Relaxed point defects in InAl3P4 (P-43m)

Each is one defect in a periodic cell, named by the atoms that it adds and removes. Nearby atoms may have rearranged, and its site needn't be the most stable one. Unless it was free, the lattice is the bulk crystal's, which may come from another functional.

Au in place of one Al atom (Al17AuIn6P24, atomic moments summing to 1.1 μB), relaxed in r2SCAN:
48
Lattice="-5.5804 -5.5804 5.5804 -5.5804 5.5804 5.5804 -5.5804 0 -11.1607" pbc="T T T"
P -7.053 -1.439 -9.682
P -9.721 -1.477 -7.007
P -7.152 1.453 -7.019
Al -8.315 -2.785 -5.594
In -5.563 0.046 -5.638
Al -8.428 2.795 -5.566
In -11.177 -5.532 -5.526
In -11.18 -0.045 -5.535
P -6.997 -1.429 -4.153
P -9.59 -4.128 -4.138
P -9.728 1.442 -4.11
Au -11.164 -2.832 -2.796
Al -8.331 0.016 -2.814
Al -2.791 0.001 -2.789
Al -11.164 2.795 -2.791
P -6.997 -4.129 -1.461
P -9.602 -1.46 -1.469
P -4.12 -1.46 -1.462
P -12.598 1.442 -1.47
P -7.026 1.471 -1.465
P -9.69 4.138 -1.48
Al -8.322 -2.804 0
In -11.143 -0.045 -0.049
In -5.593 -0.01 -0.013
Al -8.371 2.8 -0.012
P -9.689 -4.12 1.439
P -12.601 -1.476 1.427
P -9.698 1.439 1.429
P -7.032 -1.451 1.468
P -4.169 1.45 1.463
P -7.04 4.124 1.462
Al -11.149 -2.794 2.77
Al -5.597 -2.792 2.81
Al -13.891 -0.011 2.783
Al -8.372 0.003 2.792
Al -2.849 -0.009 2.799
Al -11.143 2.79 2.766
Al -5.603 2.79 2.815
P -7.056 -4.118 4.143
P -9.712 -1.455 4.112
P -7.048 1.441 4.154
P -4.167 4.149 4.153
Al -8.422 -2.803 5.583
In -11.149 -0.009 5.589
Al -8.374 2.799 5.596
P -7.143 -1.454 7.047
P -9.722 1.471 7.048
Al -8.415 0.016 8.394

Au in place of one Al atom (Al17AuIn6P24, charge +2), relaxed in r2SCAN:
48
Lattice="-5.5804 -5.5804 5.5804 -5.5804 5.5804 5.5804 -5.5804 0 -11.1607" pbc="T T T"
P -7.055 -1.429 -9.658
P -9.718 -1.472 -6.996
P -7.186 1.509 -7.031
P -9.773 4.168 -6.965
In -5.518 0.082 -5.657
Al -8.269 -2.745 -5.617
In -11.219 -5.497 -5.487
In -11.175 -0.071 -5.511
Al -8.465 2.835 -5.521
P -6.965 -1.409 -4.173
P -9.554 -4.072 -4.103
P -9.743 1.433 -4.101
Al -8.299 0.03 -2.855
Au -11.16 -2.846 -2.785
Al -2.786 -0.011 -2.777
Al -11.16 2.809 -2.778
Al -5.566 2.776 -2.79
Al -14.022 0.032 -2.704
P -6.954 -4.129 -1.452
P -9.576 -1.502 -1.501
P -4.109 -1.467 -1.452
P -12.579 1.436 -1.456
P -7.034 1.457 -1.463
P -9.679 4.149 -1.481
In -11.144 -0.071 -0.052
Al -8.278 -2.853 0.02
In -5.596 -0.022 -0.015
Al -8.362 2.796 -0.01
P -12.599 -1.47 1.44
P -9.678 1.416 1.421
P -9.681 -4.112 1.453
P -7.031 -1.457 1.467
P -4.205 1.451 1.48
P -7.045 4.116 1.475
Al -5.595 -2.801 2.811
Al -13.848 -0.009 2.831
Al -8.372 -0.026 2.803
Al -2.883 -0.008 2.773
Al -11.114 2.789 2.76
Al -5.63 2.789 2.847
P -9.709 -1.465 4.135
P -7.059 -4.105 4.154
P -7.064 1.413 4.187
Al -8.461 -2.85 5.589
In -11.136 -0.022 5.617
Al -8.375 2.797 5.616
P -7.166 -1.494 7.106
P -9.706 1.463 7.07

Au in place of one Al atom (Al17AuIn6P24, charge +4), relaxed in r2SCAN:
48
Lattice="-5.5804 -5.5804 5.5804 -5.5804 5.5804 5.5804 -5.5804 0 -11.1607" pbc="T T T"
P -7.052 -1.447 -9.683
P -7.165 1.505 -7.078
P -9.722 -1.47 -7.006
In -5.503 0.071 -5.653
Al -8.291 -2.729 -5.618
In -11.165 -0.049 -5.544
Al -8.451 2.849 -5.543
P -6.984 -1.405 -4.176
P -9.591 -4.067 -4.069
P -9.734 1.439 -4.117
Al -8.292 0.043 -2.864
Au -11.165 -2.78 -2.784
Al -2.789 -0.01 -2.794
Al -11.164 2.8 -2.79
P -6.974 -4.118 -1.466
P -9.568 -1.521 -1.508
P -4.105 -1.466 -1.47
P -12.596 1.441 -1.462
P -7.032 1.479 -1.465
P -9.692 4.129 -1.477
In -5.603 -0.046 -0.053
Al -8.271 -2.86 0.05
In -11.158 -0.046 -0.041
Al -8.363 2.793 -0.003
In -0.079 0.069 0.063
P -12.603 -1.466 1.426
P -9.673 1.419 1.418
P -9.693 -4.11 1.454
P -7.023 -1.445 1.467
P -4.189 1.465 1.467
P -7.05 4.117 1.47
Al -2.875 -0.04 2.737
Al -11.127 2.788 2.736
Al -11.154 -2.795 2.775
Al -5.591 -2.795 2.802
Al -13.867 -0.042 2.844
Al -8.37 -0.021 2.792
Al -5.626 2.789 2.843
P -7.053 -4.107 4.127
P -9.721 -1.448 4.107
P -7.068 1.417 4.169
P -4.183 4.169 4.177
Al -8.47 -2.853 5.529
In -11.137 -0.042 5.624
Al -8.38 2.787 5.587
P -9.713 1.474 7.048
P -7.173 -1.516 7.087
Al -8.45 0.036 8.444

Au in place of one Al atom (Al17AuIn6P24, charge -2), relaxed in r2SCAN:
48
Lattice="-5.5804 -5.5804 5.5804 -5.5804 5.5804 5.5804 -5.5804 0 -11.1607" pbc="T T T"
Al -8.368 -0.014 -8.329
P -9.708 -1.489 -7.02
P -7.079 1.408 -7.016
Al -8.361 -2.848 -5.57
In -5.62 -0.008 -5.608
Al -8.365 2.731 -5.606
P -9.644 -4.174 -4.16
P -7.035 -1.475 -4.113
P -9.71 1.44 -4.119
P -12.608 4.127 -4.126
Au -11.152 -2.815 -2.803
Al -5.587 -2.795 -2.788
Al -8.372 -0.013 -2.761
Al -2.784 0.003 -2.797
Al -11.155 2.771 -2.796
P -7.033 -4.138 -1.458
P -4.121 -1.457 -1.46
P -12.6 1.438 -1.476
P -7.012 1.473 -1.465
P -9.695 4.124 -1.473
P -9.641 -1.439 -1.434
Al -8.368 -2.762 -0.012
In -16.684 -0.007 0.007
In -11.12 -0.032 -0.039
In -5.581 0 0
Al -8.371 2.797 -0.014
P -9.695 -4.144 1.433
P -12.596 -1.486 1.421
P -4.112 1.44 1.445
P -7.026 4.127 1.444
P -7.022 -1.456 1.475
P -9.706 1.47 1.456
Al -13.935 -0.014 2.733
Al -11.145 -2.794 2.754
Al -5.583 -2.795 2.812
Al -8.362 0.021 2.783
Al -5.561 2.784 2.771
P -7.034 -4.143 4.134
P -9.702 -1.458 4.09
P -7.021 1.472 4.111
P -4.112 4.101 4.095
Al -8.358 -2.761 5.58
In -11.146 -0.001 5.562
In -5.602 -0.031 5.598
Al -8.357 2.797 5.582
P -7.081 -1.435 6.997
P -9.717 1.471 7.031
Al -8.356 -0.015 8.325

Au in place of one Al atom (Al17AuIn6P24, charge -1, atomic moments summing to 0.6 μB), relaxed in r2SCAN:
48
Lattice="-5.5804 -5.5804 5.5804 -5.5804 5.5804 5.5804 -5.5804 0 -11.1607" pbc="T T T"
P -7.028 -1.426 -9.694
Al -8.372 0.038 -8.354
P -9.677 -1.463 -7.036
P -7.115 1.486 -6.978
In -11.132 -5.543 -5.566
Al -8.308 -2.817 -5.621
In -5.603 0.038 -5.608
Al -8.428 2.764 -5.546
P -9.621 -4.097 -4.192
P -7.014 -1.461 -4.137
P -9.738 1.41 -4.095
Au -11.161 -2.795 -2.797
Al -8.373 -0.047 -2.773
Al -2.789 -0.009 -2.794
Al -11.16 2.785 -2.793
Al -5.604 2.786 -2.82
P -4.118 -1.463 -1.452
P -12.582 1.409 -1.492
P -7.043 1.453 -1.465
P -9.708 4.152 -1.476
P -7.018 -4.123 -1.443
P -9.622 -1.499 -1.393
Al -8.328 -2.791 0.044
In -11.132 -0.056 -0.025
In -5.591 -0.007 -0.006
Al -8.383 2.802 -0.021
P -12.638 -1.459 1.444
P -9.705 1.456 1.443
P -4.14 1.456 1.436
P -7.037 4.12 1.445
P -9.701 -4.134 1.46
P -7.007 -1.453 1.493
Al -5.559 -2.793 2.811
Al -13.943 0.038 2.765
Al -8.369 0.013 2.788
Al -11.155 2.787 2.786
Al -5.584 2.785 2.787
P -7.038 -4.133 4.114
P -9.732 -1.457 4.078
P -7.032 1.455 4.134
P -4.142 4.115 4.128
Al -8.41 -2.79 5.529
In -5.599 -0.059 5.594
In -11.146 -0.006 5.576
Al -8.355 2.801 5.597
P -7.117 -1.496 6.965
P -9.698 1.454 7.04
Al -8.366 -0.045 8.345

Au in place of one Al atom (Al17AuIn6P24, charge +1, atomic moments summing to 0.6 μB), relaxed in r2SCAN:
48
Lattice="-5.5804 -5.5804 5.5804 -5.5804 5.5804 5.5804 -5.5804 0 -11.1607" pbc="T T T"
P -7.043 -1.413 -9.675
P -9.69 -1.456 -7.031
P -7.176 1.537 -6.987
Al -8.265 -2.76 -5.651
In -5.55 0.082 -5.638
In -11.192 -5.498 -5.528
In -11.171 -0.073 -5.544
Al -8.477 2.825 -5.509
P -9.57 -4.046 -4.171
P -6.982 -1.427 -4.171
P -9.75 1.415 -4.093
Au -11.165 -2.859 -2.794
Al -8.337 -0.018 -2.828
Al -2.791 -0.013 -2.791
Al -11.162 2.807 -2.79
Al -5.596 2.782 -2.802
P -4.111 -1.467 -1.454
P -12.574 1.417 -1.487
P -7.054 1.449 -1.47
P -9.699 4.165 -1.487
P -6.978 -4.118 -1.449
P -9.602 -1.527 -1.445
Al -8.291 -2.834 0.042
In -11.149 -0.07 -0.04
In -5.598 -0.015 -0.022
Al -8.38 2.803 -0.023
P -9.692 1.427 1.419
P -9.694 -4.115 1.46
P -12.631 -1.452 1.451
P -7.017 -1.452 1.474
P -4.188 1.461 1.45
P -7.047 4.117 1.454
Al -5.57 -2.796 2.8
Al -13.896 0.036 2.807
Al -8.373 -0.01 2.791
Al -2.844 0.037 2.773
Al -11.126 2.791 2.764
Al -5.621 2.788 2.819
P -7.051 -4.114 4.12
P -9.727 -1.458 4.105
P -7.053 1.424 4.168
P -4.185 4.151 4.171
Al -8.453 -2.836 5.54
In -11.142 -0.014 5.597
Al -8.364 2.802 5.608
P -7.146 -1.522 7.026
P -9.692 1.45 7.053
Al -8.409 -0.017 8.409

Au in place of one Al atom (Al17AuIn6P24, charge +3, atomic moments summing to 0.5 μB), relaxed in r2SCAN:
48
Lattice="-5.5804 -5.5804 5.5804 -5.5804 5.5804 5.5804 -5.5804 0 -11.1607" pbc="T T T"
P -7.05 -1.437 -9.66
P -9.715 -1.469 -6.991
P -7.169 1.506 -7.041
P -9.762 4.171 -6.966
Al -8.278 -2.735 -5.607
In -5.503 0.075 -5.643
In -11.223 -5.504 -5.491
In -11.165 -0.055 -5.52
Al -8.452 2.846 -5.522
P -6.972 -1.406 -4.164
P -9.571 -4.066 -4.073
P -9.733 1.438 -4.101
Al -8.291 0.04 -2.85
Au -11.162 -2.805 -2.773
Al -2.783 -0.009 -2.776
Al -11.157 2.807 -2.775
Al -14.022 0.038 -2.7
P -6.959 -4.121 -1.451
P -9.568 -1.508 -1.495
P -4.101 -1.466 -1.451
P -7.028 1.471 -1.454
P -9.681 4.141 -1.47
P -12.583 1.441 -1.448
Al -8.269 -2.854 0.044
In -11.144 -0.055 -0.037
In -5.593 -0.032 -0.025
Al -8.358 2.797 0.002
P -12.594 -1.465 1.442
P -9.67 1.42 1.43
P -9.681 -4.108 1.463
P -7.021 -1.449 1.476
P -4.192 1.46 1.484
P -7.042 4.118 1.482
Al -11.144 -2.797 2.792
Al -5.59 -2.796 2.817
Al -13.853 -0.023 2.848
Al -8.366 -0.022 2.806
Al -2.874 -0.022 2.765
Al -11.115 2.792 2.757
Al -5.623 2.792 2.855
P -9.711 -1.454 4.132
P -7.051 -4.106 4.152
P -7.062 1.418 4.186
Al -8.46 -2.849 5.569
In -11.133 -0.029 5.63
Al -8.373 2.793 5.613
P -7.165 -1.498 7.103
P -9.706 1.471 7.069
